Relaxed structures from a DFT study of these cases:
- RuO4 adsorbed on a full inhibitor layer of butylphosphonic acid (bound by BuPO3H2 → PC4H10O3* + ½ H2; 5.7 per nm²) on bare Ru(0001)
- the reaction [C4H8O3P]H* + RuO4 → [C4H8O3P]ORuO2(OH)* at a full inhibitor layer of butylphosphonic acid (bound by BuPO3H2 → PC4H10O3* + ½ H2; 5.7 per nm²) on bare Ru(0001)
- the reaction RuO4 → RuO3* + O* at a full inhibitor layer of butylphosphonic acid (bound by BuPO3H2 → PC4H10O3* + ½ H2; 5.7 per nm²) on bare Ru(0001)
- RuO4 adsorbed on a full inhibitor layer of butylphosphonic acid (bound by BuPO3H2 → PC4H10O3* + ½ H2; 5.7 per nm²), less one molecule per cell, on bare Ru(0001)
- the reaction RuO4 → RuO3* + O* at a full inhibitor layer of butylphosphonic acid (bound by BuPO3H2 → PC4H10O3* + ½ H2; 5.7 per nm²), less one molecule per cell, on bare Ru(0001)
- the reaction RuO4 → RuO4* (between the inhibitors) at a full inhibitor layer of butylphosphonic acid (bound by BuPO3H2 → PC4H10O3* + ½ H2; 5.7 per nm²), less one molecule per cell, on bare Ru(0001)

They can include metastable forms and reference structures, such as a clean host or a free molecule. Learned potentials proposed many of the starting structures, and made any amorphous part.

A slab (C36H90O31P9Ru101, net moment 0.5 μB), relaxed in r2SCAN+rVV10 with the first 50 atoms held:
267
Lattice="13.485 0 0 -6.7425 11.6784 0 0 0 30" pbc="T T F"
Ru 0 1.557 6
Ru 2.697 1.557 6
Ru 5.394 1.557 6
Ru 8.091 1.557 6
Ru 10.788 1.557 6
Ru -1.349 3.893 6
Ru 1.348 3.893 6
Ru 4.045 3.893 6
Ru 6.742 3.893 6
Ru 9.439 3.893 6
Ru -2.697 6.229 6
Ru 0 6.229 6
Ru 2.697 6.229 6
Ru 5.394 6.229 6
Ru 8.091 6.229 6
Ru -4.046 8.564 6
Ru -1.349 8.564 6
Ru 1.348 8.564 6
Ru 4.045 8.564 6
Ru 6.742 8.564 6
Ru -5.394 10.9 6
Ru -2.697 10.9 6
Ru 0 10.9 6
Ru 2.697 10.9 6
Ru 5.394 10.9 6
Ru 1.348 0.779 8.126
Ru 4.045 0.779 8.126
Ru 6.742 0.779 8.126
Ru 9.439 0.779 8.126
Ru 12.136 0.779 8.126
Ru 0 3.114 8.126
Ru 2.697 3.114 8.126
Ru 5.394 3.114 8.126
Ru 8.091 3.114 8.126
Ru 10.788 3.114 8.126
Ru -1.349 5.45 8.126
Ru 1.348 5.45 8.126
Ru 4.045 5.45 8.126
Ru 6.742 5.45 8.126
Ru 9.439 5.45 8.126
Ru -2.697 7.786 8.126
Ru 0 7.786 8.126
Ru 2.697 7.786 8.126
Ru 5.394 7.786 8.126
Ru 8.091 7.786 8.126
Ru -4.046 10.121 8.126
Ru -1.349 10.121 8.126
Ru 1.348 10.121 8.126
Ru 4.045 10.121 8.126
Ru 6.742 10.121 8.126
Ru 2.699 1.559 10.248
Ru 5.4 1.554 10.24
Ru 10.786 1.555 10.244
Ru 4.04 3.898 10.25
Ru 5.393 6.23 10.248
Ru 0.003 1.564 10.255
Ru 8.091 1.56 10.258
Ru -1.35 3.889 10.268
Ru 1.342 3.899 10.263
Ru 6.754 3.892 10.253
Ru 9.428 3.892 10.271
Ru -2.701 6.225 10.265
Ru 0 6.225 10.264
Ru 2.689 6.233 10.267
Ru 8.092 6.233 10.255
Ru -4.048 8.56 10.254
Ru -1.346 8.563 10.255
Ru 1.351 8.559 10.27
Ru 4.044 8.563 10.26
Ru 6.742 8.565 10.257
Ru -5.394 10.899 10.257
Ru -2.69 10.895 10.25
Ru 0.011 10.895 10.259
Ru 2.704 10.886 10.26
Ru 5.394 10.898 10.259
Ru 1.366 0.784 12.29
Ru 4.064 0.782 12.263
Ru 6.732 0.767 12.283
Ru 9.435 0.75 12.267
Ru 12.128 0.798 12.268
Ru 0.001 3.111 12.314
Ru 2.691 3.115 12.277
Ru 5.388 3.11 12.257
Ru 8.076 3.086 12.33
Ru 10.77 3.097 12.29
Ru -1.363 5.445 12.304
Ru 6.738 5.444 12.274
Ru 1.349 5.464 12.311
Ru 4.047 5.465 12.291
Ru 9.424 5.458 12.301
Ru -2.695 7.788 12.283
Ru -0.007 7.772 12.286
Ru 2.719 7.801 12.321
Ru 5.398 7.782 12.255
Ru 8.076 7.796 12.299
Ru -4.034 10.125 12.277
Ru -1.317 10.126 12.288
Ru 1.374 10.103 12.293
Ru 4.068 10.096 12.319
Ru 6.747 10.123 12.297
O 9.301 0.604 14.314
O 4.068 0.786 14.342
O 12.044 0.805 14.318
O 6.651 5.276 14.342
O 2.639 3.146 14.387
O 10.678 3.105 14.37
O 5.219 3.218 14.436
O 1.386 5.384 14.438
O 9.456 5.403 14.427
O -0.177 7.698 14.363
O 8.144 7.954 14.379
O -1.131 10.091 14.446
O -3.927 10.212 14.408
O 1.529 0.637 14.467
O 6.775 0.694 14.546
O 7.988 2.826 14.507
O 0.093 3.263 14.48
O 4.127 5.494 14.516
O -2.622 8.048 14.499
O 4.331 10.049 14.486
H 4.287 2.892 14.594
H -0.834 4.462 14.648
O -1.534 5.221 14.64
O 3.043 7.739 14.568
H -3.31 8.78 14.601
O 6.738 10.447 14.564
H -6.035 11.27 14.571
H 3.444 6.818 14.718
H -0.177 11.42 14.759
P 1.427 3.919 14.914
P 5.379 4.744 14.949
P -1.183 8.654 14.949
P 5.325 11.109 14.93
P -3.849 11.675 14.883
P 8.173 1.393 14.951
P 10.55 4.492 14.956
H 5.492 8.526 15.079
O 1.559 9.617 15.412
H 8.216 5.811 15.593
H 1.158 6.572 15.608
O 5.894 7.801 15.607
P 7.477 7.759 15.69
P 2.268 8.385 15.814
O 7.844 6.376 16.326
H 12.395 1.76 16.433
O 1.432 7.161 16.365
C 8.505 1.18 16.707
H 3.47 2.096 16.742
C 1.535 3.902 16.708
C 10.311 4.314 16.729
C 5.575 4.479 16.708
C -1.277 8.599 16.745
H 7.699 9.888 16.685
C 5.242 11.354 16.715
C -3.761 11.676 16.676
H 8.548 0.089 16.818
H 9.545 1.526 16.759
H 9.264 3.997 16.816
H 6.641 4.245 16.753
H 5.057 3.542 16.931
H 4.237 9.159 16.92
H 4.169 11.344 16.935
H 1.693 2.862 17
H 10.914 3.459 17.046
H 2.441 4.46 16.969
H -2.334 8.428 16.974
H -4.395 8.858 16.955
C 7.996 8.882 16.972
H -3.295 10.742 16.997
H -4.788 11.642 17.048
H 0.071 5.441 17.088
H -0.749 7.694 17.055
C 12.588 1 17.196
H 4.781 1.054 17.21
H -0.531 3.8 17.188
C 3.373 8.575 17.211
H 5.675 10.496 17.236
H -1.24 10.718 17.171
H 0.191 0.927 17.276
C 3.698 1.187 17.303
H -3.48 6.379 17.267
C 0.315 4.44 17.446
H 5.475 6.521 17.439
H 0.295 9.925 17.386
H 3.725 7.573 17.456
C -0.776 9.798 17.542
H 7.483 2.858 17.622
C -2.913 5.518 17.626
H -1.858 5.792 17.578
C 7.697 1.811 17.837
C 5.242 5.514 17.775
H 6.73 1.309 17.936
H 4.167 5.489 17.982
H 2.502 10.255 18.256
H 6.39 8.537 18.377
C 7.487 8.52 18.366
C 2.691 9.191 18.436
H 10.901 1.342 18.454
C 11.985 1.434 18.526
H 7.776 7.492 18.604
H 1.714 8.726 18.604
H -1.277 2.487 18.716
C 3.273 1.336 18.756
H 2.186 1.458 18.79
H 7.08 5.422 18.848
H 9.381 2.336 19.035
H 3.698 3.444 18.99
C 0.499 4.472 18.964
C 6.026 5.195 19.043
H 2.35 5.622 18.981
C -1.09 9.612 19.022
H 9.123 4.99 19.122
C 10.191 5.23 19.074
H -2.169 9.464 19.146
C 8.478 1.73 19.15
H 5.977 4.121 19.219
H 0.9 6.586 19.214
H -5.742 10.494 19.215
H 3.468 0.401 19.294
H 8.821 0.698 19.289
H 0.913 3.518 19.306
H 10.717 4.33 19.417
H -0.483 4.553 19.442
H -0.623 8.682 19.37
H -4.36 9.447 19.404
C -5.456 9.46 19.437
H 5.029 2.378 19.453
C 3.943 2.492 19.47
C 1.365 5.625 19.453
H 4.566 9.345 19.469
H 5.63 0.024 19.559
H 5.532 11.264 19.635
H -3.486 7.303 19.677
C 3.543 9.014 19.686
C 12.426 0.67 19.763
H 0.447 10.915 19.809
H 3.613 7.945 19.907
C -0.633 10.776 19.881
O 0.31 0.955 19.974
C -2.975 6.393 20.001
H -1.902 6.603 20.007
H 5.618 7.005 20.167
C 5.547 5.924 20.285
C 7.754 2.197 20.404
H 7.519 3.261 20.352
H 3.635 2.56 20.514
H 1.512 5.566 20.533
H 4.505 5.674 20.506
H 11.8 1.004 20.601
H 6.824 1.653 20.571
H 2.964 10.833 20.724
C 7.562 9.075 20.833
H 6.473 9.146 20.92
C 3.008 9.755 20.902
H -0.888 10.628 20.932
H -3.278 6.187 21.029
H 7.836 8.042 21.064
H 6.143 5.649 21.158
H 1.999 9.421 21.154
H 8.384 2.047 21.283
H -5.481 9.721 21.59
O 2.56 0.224 21.712
Ru 1.153 1.181 21.674
H 3.638 9.587 21.778
H 5.907 11.517 21.924
O 1.141 2.845 22.002
O 13.253 0.241 22.563

A slab (C32H80O28P8Ru101), relaxed in r2SCAN+rVV10 with the first 50 atoms held:
249
Lattice="13.485 0 0 -6.7425 11.6784 0 0 0 30" pbc="T T F"
Ru 0 1.557 6
Ru 2.697 1.557 6
Ru 5.394 1.557 6
Ru 8.091 1.557 6
Ru 10.788 1.557 6
Ru -1.349 3.893 6
Ru 1.348 3.893 6
Ru 4.045 3.893 6
Ru 6.742 3.893 6
Ru 9.439 3.893 6
Ru -2.697 6.229 6
Ru 0 6.229 6
Ru 2.697 6.229 6
Ru 5.394 6.229 6
Ru 8.091 6.229 6
Ru -4.046 8.564 6
Ru -1.349 8.564 6
Ru 1.348 8.564 6
Ru 4.045 8.564 6
Ru 6.742 8.564 6
Ru -5.394 10.9 6
Ru -2.697 10.9 6
Ru 0 10.9 6
Ru 2.697 10.9 6
Ru 5.394 10.9 6
Ru 1.348 0.779 8.126
Ru 4.045 0.779 8.126
Ru 6.742 0.779 8.126
Ru 9.439 0.779 8.126
Ru 12.136 0.779 8.126
Ru 0 3.114 8.126
Ru 2.697 3.114 8.126
Ru 5.394 3.114 8.126
Ru 8.091 3.114 8.126
Ru 10.788 3.114 8.126
Ru -1.349 5.45 8.126
Ru 1.348 5.45 8.126
Ru 4.045 5.45 8.126
Ru 6.742 5.45 8.126
Ru 9.439 5.45 8.126
Ru -2.697 7.786 8.126
Ru 0 7.786 8.126
Ru 2.697 7.786 8.126
Ru 5.394 7.786 8.126
Ru 8.091 7.786 8.126
Ru -4.046 10.121 8.126
Ru -1.349 10.121 8.126
Ru 1.348 10.121 8.126
Ru 4.045 10.121 8.126
Ru 6.742 10.121 8.126
Ru 0.003 1.564 10.249
Ru 5.402 1.556 10.249
Ru 10.776 1.553 10.242
Ru -2.705 6.217 10.248
Ru 0 6.225 10.234
Ru -1.35 8.562 10.245
Ru 2.701 1.564 10.254
Ru 8.097 1.559 10.263
Ru -1.354 3.888 10.257
Ru 1.344 3.896 10.255
Ru 4.043 3.896 10.258
Ru 6.75 3.898 10.264
Ru 9.431 3.895 10.262
Ru 2.697 6.228 10.251
Ru 5.401 6.231 10.255
Ru 8.09 6.233 10.257
Ru -4.057 8.564 10.262
Ru 1.35 8.564 10.269
Ru 4.05 8.575 10.253
Ru 6.745 8.57 10.272
Ru -5.395 10.896 10.269
Ru -2.695 10.895 10.255
Ru 0.017 10.886 10.269
Ru 2.695 10.891 10.283
Ru 5.397 10.899 10.265
Ru 1.367 0.795 12.286
Ru 4.064 0.786 12.272
Ru 6.744 0.752 12.271
Ru 9.429 0.778 12.317
Ru 12.12 0.823 12.258
Ru -0.022 3.124 12.3
Ru 2.681 3.124 12.296
Ru 5.381 3.113 12.275
Ru 8.093 3.123 12.317
Ru 10.77 3.144 12.277
Ru -1.384 5.428 12.268
Ru 6.754 5.448 12.315
Ru 9.464 5.428 12.275
Ru 1.339 5.468 12.281
Ru 4.049 5.464 12.288
Ru -2.72 7.75 12.266
Ru -0.032 7.748 12.269
Ru 2.739 7.785 12.277
Ru 5.4 7.793 12.261
Ru 8.078 7.788 12.33
Ru -4.036 10.124 12.3
Ru -1.333 10.104 12.282
Ru 4.073 10.124 12.325
Ru 6.744 10.141 12.333
Ru 1.366 10.06 12.366
O 12.006 0.926 14.292
O -0.367 7.556 14.32
O 4.105 0.791 14.402
O 9.253 0.768 14.444
O 8.002 2.996 14.436
O 0.018 3.244 14.384
O 1.308 5.419 14.367
O 3.205 7.8 14.438
O -1.297 9.961 14.361
O -3.937 10.218 14.432
O 1.572 0.675 14.524
O 6.775 0.731 14.463
O 2.559 3.204 14.451
O 5.114 3.236 14.5
O 6.627 5.26 14.464
O 4.099 5.525 14.522
O -2.741 7.816 14.487
O 8.181 7.924 14.471
O 4.261 10.209 14.474
H 4.12 3.029 14.594
O 1.493 9.596 14.611
O 6.692 10.548 14.588
H -5.916 11.559 14.611
H 5.85 0.936 14.743
H 3.541 6.866 14.687
H -3.594 8.281 14.675
P 8.081 1.573 14.945
P 1.274 3.959 14.88
P -1.354 8.551 14.899
P 5.311 11.224 14.924
P -3.801 11.644 14.935
P 5.311 4.753 15.014
H 5.592 8.648 15.02
H 1.173 6.685 15.41
P 2.21 8.569 15.427
O 5.881 7.89 15.572
H 7.567 5.707 15.723
P 7.453 7.779 15.77
O 1.441 7.373 16.089
H -0.481 1.735 16.334
H -0.428 5.53 16.346
O 7.718 6.388 16.435
H 7.677 9.904 16.638
C 8.009 1.609 16.732
C 1.19 4.122 16.67
C -1.352 8.624 16.686
C -3.711 11.641 16.725
C 5.205 11.574 16.692
H 10.915 0.236 16.834
C 5.368 4.519 16.797
H 4.085 9.053 16.766
H 2.879 10.318 16.82
H -1.095 10.77 16.788
H 3.147 2.114 16.858
H 9.897 2.639 16.931
H 8.515 3.691 16.938
C 3.018 9.239 16.886
H 6.962 1.748 17.028
H 4.767 3.625 16.981
H 6.404 4.221 16.996
H 2.067 4.714 16.961
H -2.394 8.552 17.01
C 7.934 8.922 17.032
H -3.11 10.781 17.025
H 8.308 0.624 17.106
C 12.9 1.007 17.143
H 1.292 3.139 17.137
C -0.105 4.828 17.122
H -0.874 7.719 17.066
H -4.463 8.862 17.125
H 0.363 9.887 17.076
H -4.716 11.44 17.092
H -0.907 4.089 17.189
H 0.409 0.587 17.315
H 4.643 1.289 17.255
C 8.874 2.728 17.313
C -0.709 9.875 17.286
H 5.329 10.669 17.289
C 3.553 1.238 17.375
H 5.126 6.617 17.355
C 4.946 5.625 17.77
H 3.865 5.554 17.938
H 11.489 2.239 18.157
C 2.555 8.705 18.243
H 0.776 6.397 18.266
H 1.466 8.703 18.313
H 6.199 8.686 18.305
C 12.428 1.733 18.399
C 0.049 5.598 18.436
H 2.862 7.662 18.356
C 7.293 8.685 18.398
H -0.341 2.526 18.618
H -0.905 6.086 18.666
C 8.87 2.739 18.835
H 7.58 7.702 18.777
C -0.964 9.948 18.786
H 2.09 1.333 18.942
C 3.183 1.289 18.855
H 6.742 5.729 18.935
O -3.244 7.421 18.859
H 6.023 0.414 18.986
H 9.09 4.878 19.031
H -2.044 9.935 18.972
H -6.012 10.743 18.967
H 3.527 3.414 19.11
H 10.618 4.012 19.095
C 5.689 5.478 19.097
H 9.337 1.82 19.212
H 7.831 2.715 19.188
H 2.88 10.593 19.213
H 3.486 0.353 19.338
H -0.589 9.035 19.265
H 0.743 11.175 19.33
C 9.568 3.967 19.398
H 1.375 4.188 19.445
H 5.675 4.429 19.404
C 3.125 9.537 19.383
H 4.22 9.48 19.363
C 7.73 9.763 19.383
C -0.344 11.171 19.441
H 11.581 0.041 19.483
H -4.663 9.746 19.463
H 4.898 2.397 19.563
C 3.808 2.468 19.58
C 0.481 4.783 19.65
C 12.232 0.9 19.655
H 5.063 7.385 19.916
H 13.179 0.525 20.045
H -0.309 4.111 19.987
C 5.102 6.333 20.205
H 11.775 1.505 20.442
H 4.082 6.014 20.44
H 9.535 3.992 20.488
H 0.704 5.445 20.488
H -0.573 11.209 20.507
H 3.495 2.512 20.624
Ru -3.227 7.32 20.576
C 2.603 9.103 20.744
H 6.024 9.692 20.724
H 1.517 9.203 20.796
C 7.114 9.608 20.764
H 2.847 8.057 20.941
O -1.955 6.294 21.064
H 5.699 6.266 21.115
O 8.754 6.702 21.102
H 7.361 8.636 21.193
O -2.993 8.888 21.212
H 7.482 10.376 21.446
H 3.034 9.703 21.548

A slab (C32H80O28P8Ru101), relaxed in r2SCAN+rVV10 with the first 50 atoms held:
249
Lattice="13.485 0 0 -6.7425 11.6784 0 0 0 30" pbc="T T F"
Ru 0 1.557 6
Ru 2.697 1.557 6
Ru 5.394 1.557 6
Ru 8.091 1.557 6
Ru 10.788 1.557 6
Ru -1.349 3.893 6
Ru 1.348 3.893 6
Ru 4.045 3.893 6
Ru 6.742 3.893 6
Ru 9.439 3.893 6
Ru -2.697 6.229 6
Ru 0 6.229 6
Ru 2.697 6.229 6
Ru 5.394 6.229 6
Ru 8.091 6.229 6
Ru -4.046 8.564 6
Ru -1.349 8.564 6
Ru 1.348 8.564 6
Ru 4.045 8.564 6
Ru 6.742 8.564 6
Ru -5.394 10.9 6
Ru -2.697 10.9 6
Ru 0 10.9 6
Ru 2.697 10.9 6
Ru 5.394 10.9 6
Ru 1.348 0.779 8.126
Ru 4.045 0.779 8.126
Ru 6.742 0.779 8.126
Ru 9.439 0.779 8.126
Ru 12.136 0.779 8.126
Ru 0 3.114 8.126
Ru 2.697 3.114 8.126
Ru 5.394 3.114 8.126
Ru 8.091 3.114 8.126
Ru 10.788 3.114 8.126
Ru -1.349 5.45 8.126
Ru 1.348 5.45 8.126
Ru 4.045 5.45 8.126
Ru 6.742 5.45 8.126
Ru 9.439 5.45 8.126
Ru -2.697 7.786 8.126
Ru 0 7.786 8.126
Ru 2.697 7.786 8.126
Ru 5.394 7.786 8.126
Ru 8.091 7.786 8.126
Ru -4.046 10.121 8.126
Ru -1.349 10.121 8.126
Ru 1.348 10.121 8.126
Ru 4.045 10.121 8.126
Ru 6.742 10.121 8.126
Ru 0.002 1.565 10.246
Ru 5.401 1.552 10.244
Ru 10.776 1.555 10.24
Ru -0.002 6.228 10.236
Ru 2.699 1.566 10.257
Ru 8.099 1.558 10.263
Ru -1.355 3.892 10.256
Ru 1.345 3.896 10.258
Ru 4.039 3.892 10.257
Ru 6.755 3.898 10.261
Ru 9.432 3.898 10.263
Ru -2.706 6.225 10.258
Ru 2.697 6.226 10.252
Ru 5.401 6.227 10.254
Ru 8.092 6.232 10.258
Ru -4.055 8.563 10.265
Ru -1.352 8.564 10.251
Ru 1.349 8.56 10.268
Ru 4.05 8.571 10.251
Ru 6.746 8.563 10.265
Ru -5.395 10.899 10.263
Ru -2.694 10.897 10.256
Ru 0.019 10.888 10.27
Ru 2.697 10.89 10.278
Ru 5.394 10.899 10.258
Ru 1.358 0.796 12.289
Ru 4.061 0.791 12.275
Ru 6.742 0.766 12.275
Ru 9.443 0.766 12.311
Ru 12.122 0.817 12.254
Ru -0.031 3.128 12.295
Ru 2.672 3.131 12.315
Ru 5.39 3.104 12.26
Ru 8.101 3.111 12.32
Ru 10.771 3.147 12.276
Ru -1.389 5.433 12.272
Ru 4.046 5.45 12.29
Ru 6.753 5.441 12.317
Ru 9.463 5.433 12.281
Ru 1.333 5.475 12.282
Ru -2.721 7.77 12.29
Ru -0.037 7.756 12.275
Ru 2.741 7.78 12.278
Ru 5.4 7.786 12.256
Ru 8.078 7.783 12.33
Ru -4.04 10.138 12.294
Ru -1.326 10.124 12.285
Ru 4.075 10.115 12.318
Ru 6.74 10.126 12.307
Ru 1.378 10.057 12.354
O 12.025 0.9 14.296
O -0.367 7.604 14.333
O 9.347 0.704 14.45
O 4.043 0.859 14.392
O 8.045 2.904 14.433
O 5.249 3.148 14.443
O 2.494 3.229 14.438
O -0.06 3.286 14.367
O 1.253 5.441 14.366
O 8.13 7.912 14.44
O -1.186 10.067 14.407
O -3.947 10.282 14.433
O 1.501 0.696 14.453
O 6.795 0.735 14.479
O 6.603 5.212 14.456
O 4.088 5.439 14.513
O 3.238 7.765 14.453
O -2.741 8.05 14.531
O 4.283 10.165 14.488
H -3.434 8.763 14.643
O 1.53 9.575 14.644
O 6.689 10.506 14.58
H -6.079 11.294 14.575
H 4.499 2.532 14.668
H 3.542 6.821 14.691
H -0.132 11.47 14.723
P 2.848 0.064 14.909
P 1.218 3.969 14.869
P -1.291 8.639 14.932
P 5.284 11.213 14.938
P 8.16 1.489 14.951
P 5.296 4.657 14.997
H 5.596 8.55 15.059
H 1.201 6.639 15.396
P 2.24 8.529 15.447
H 7.553 5.646 15.673
O 5.907 7.859 15.677
P 7.494 7.719 15.772
O 1.462 7.333 16.086
H -0.51 5.497 16.398
O 7.769 6.31 16.39
H 0.172 1.27 16.453
H 12.096 1.976 16.63
C 2.896 0.062 16.71
C 8.068 1.54 16.739
C 1.149 4.123 16.662
C -1.266 8.684 16.72
H -5.616 9.825 16.661
C 5.3 11.524 16.711
H 8.782 3.573 16.795
C 5.379 4.422 16.775
H 4.11 9.06 16.804
H 2.852 10.277 16.848
H 2.025 4.724 16.934
C 3.034 9.204 16.911
H -1.147 10.836 16.893
C 12.731 1.179 17.025
H 7.016 1.728 16.986
H 3.168 2.184 16.952
H 4.816 3.508 16.977
H 6.43 4.169 16.957
C 8.051 8.822 17.043
H -3.364 10.813 17.03
H 1.861 0.002 17.057
H 8.313 0.554 17.145
H 4.642 1.246 17.124
H 1.282 3.141 17.119
H -0.736 7.798 17.073
H -2.297 8.553 17.057
H -4.353 8.684 17.139
H 0.384 10.031 17.105
H 4.268 11.564 17.057
H 10.005 2.39 17.178
C -0.138 4.807 17.163
H 5.771 10.679 17.225
C 8.95 2.637 17.337
H -0.924 4.054 17.276
H 5.056 6.517 17.293
C -0.682 9.951 17.341
C 3.573 1.256 17.37
C 4.93 5.529 17.737
H 3.858 5.414 17.935
H 0.78 6.38 18.276
H 6.295 8.616 18.294
H 1.479 8.657 18.325
C 2.569 8.655 18.259
H 2.873 7.609 18.361
C 7.387 8.617 18.406
C -0.481 1.392 18.511
C 0.055 5.582 18.467
H -0.207 2.438 18.657
H -0.891 6.072 18.723
H 0.396 0.814 18.808
C 8.678 2.86 18.819
H 9.325 4.92 18.832
H 6.753 5.722 18.849
H 7.665 7.642 18.81
C -0.897 9.966 18.849
C 3.377 1.235 18.882
O -3.096 7.402 18.873
H -5.92 10.683 18.924
H 7.615 3.093 18.952
C 5.711 5.452 19.048
H 6.142 0.422 19.08
H 2.305 1.261 19.099
H 10.919 1.486 19.118
H -1.973 9.945 19.057
H 3.675 3.35 19.232
H 3.741 0.283 19.282
H 10.591 3.782 19.285
H -0.513 9.036 19.283
H 2.898 10.532 19.252
C 11.857 1.031 19.442
H 8.851 1.932 19.377
H 5.137 2.376 19.414
C 9.522 3.994 19.379
H 1.426 4.19 19.443
H 5.732 4.418 19.397
H 4.237 9.42 19.375
C 3.143 9.474 19.407
C 7.799 9.716 19.378
H 0.833 11.14 19.425
H -4.597 9.7 19.498
C -0.255 11.165 19.526
H 4.963 11.63 19.487
C 4.059 2.391 19.59
C 0.52 4.763 19.664
H 5.057 7.372 19.815
H -0.252 4.068 19.998
C 5.129 6.332 20.139
H 9.309 4.176 20.433
H 4.124 5.997 20.41
H 12.056 1.375 20.459
H 0.736 5.417 20.511
Ru -3.178 7.285 20.588
H 6.041 9.663 20.648
H -0.492 11.194 20.591
H 3.9 2.353 20.668
C 7.129 9.618 20.74
C 2.634 9.022 20.767
H 1.546 9.11 20.827
H 5.75 6.311 21.036
O 8.744 6.744 21.024
H 2.89 7.978 20.954
O -1.99 6.187 21.126
H 7.385 8.68 21.234
O -2.899 8.836 21.249
H 7.443 10.438 21.388
H 3.063 9.62 21.573
